Relaxed crystal structures

CsHfF5 (Cm), relaxed in r2SCAN:
{"group": "Cm", "cell": {"a": 6.134, "b": 5.478, "c": 7.083, "beta": 100.55}, "sites": [["Cs", "2a", 0.594, 0, 0.42], ["Hf", "2a", -0.0046, 0, -0.0445], ["F", "2a", 0.0558, 0, 0.2479], ["F", "4b", 0.9437, 0.2286, 0.738], ["F", "4b", 0.2585, 0.251, 0.0264]]}

CsHfF5 (C2/m), relaxed in r2SCAN:
{"group": "C2/m", "cell": {"a": 9.391, "b": 4.146, "c": 7.066, "beta": 112.17}, "sites": [["Cs", "2d", 0, 0.5, 0.5], ["Hf", "2a", 0, 0, 0], ["F", "2b", 0, 0.5, 0], ["F", "4i", 0.1576, 0, 0.2803], ["F", "4i", 0.1474, 0, 0.8634]]}

CsSnF5 (C2/m), relaxed in r2SCAN:
{"group": "C2/m", "cell": {"a": 9.592, "b": 4.149, "c": 6.98, "beta": 113.57}, "sites": [["Cs", "2d", 0, 0.5, 0.5], ["Sn", "2a", 0, 0, 0], ["F", "2b", 0, 0.5, 0], ["F", "4i", 0.1582, 0, 0.2823], ["F", "4i", 0.1413, 0, 0.8652]]}

CsSnF5 (Cm), relaxed in r2SCAN:
{"group": "Cm", "cell": {"a": 6.092, "b": 5.506, "c": 6.988, "beta": 100.51}, "sites": [["Cs", "2a", 0.594, 0, 0.42], ["Sn", "2a", -0.002, 0, -0.0421], ["F", "2a", 0.0565, 0, 0.2468], ["F", "4b", 0.946, 0.2259, 0.7374], ["F", "4b", 0.2612, 0.2508, 0.0334]]}

CsHfF5 (P1), relaxed in r2SCAN:
{"group": "P1", "cell": {"a": 4.102, "b": 4.094, "c": 7.109, "alpha": 98.17, "beta": 97.51, "gamma": 82.98}, "sites": [["Cs", "1a", 0.59, 0.61, 0.4645], ["Hf", "1a", 0.0021, 0.0075, -0.0014], ["F", "1a", 0.0568, 0.073, 0.2899], ["F", "1a", 0.6985, 0.2171, 0.8017], ["F", "1a", 0.1512, 0.748, 0.7658], ["F", "1a", 0.0723, 0.5086, 0.0672], ["F", "1a", 0.5286, 0.962, 0.0668]]}

CsTlF4 (Amm2), relaxed in r2SCAN:
{"group": "Amm2", "cell": {"a": 4.437, "b": 4.444, "c": 13.474}, "sites": [["Cs", "2b", 0.5, 0, 0.69], ["Tl", "2a", 0, 0, -0.0072], ["F", "2b", 0.5, 0, 0.0075], ["F", "2a", 0, 0, 0.5102], ["F", "2a", 0, 0, 0.1484], ["F", "2a", 0, 0, 0.8404]]}

CsHfF5 (Amm2), relaxed in r2SCAN:
{"group": "Amm2", "cell": {"a": 3.534, "b": 5.284, "c": 13.546}, "sites": [["Cs", "2b", 0.5, 0, 0.72], ["Hf", "2a", 0, 0, -0.0092], ["F", "2a", 0, 0, 0.1388], ["F", "4d", 0, 0.2359, 0.8802], ["F", "4e", 0.5, 0.2223, 0.0164]]}

CsHfF5 (Cmm2), relaxed in r2SCAN:
{"group": "Cmm2", "cell": {"a": 6.056, "b": 5.549, "c": 7.111}, "sites": [["Cs", "2b", 0, 0.5, 0.436], ["Hf", "2a", 0, 0, -0.0114], ["F", "2a", 0, 0, 0.2771], ["F", "4e", 0, 0.2256, 0.7773], ["F", "4c", 0.25, 0.25, 0.0612]]}
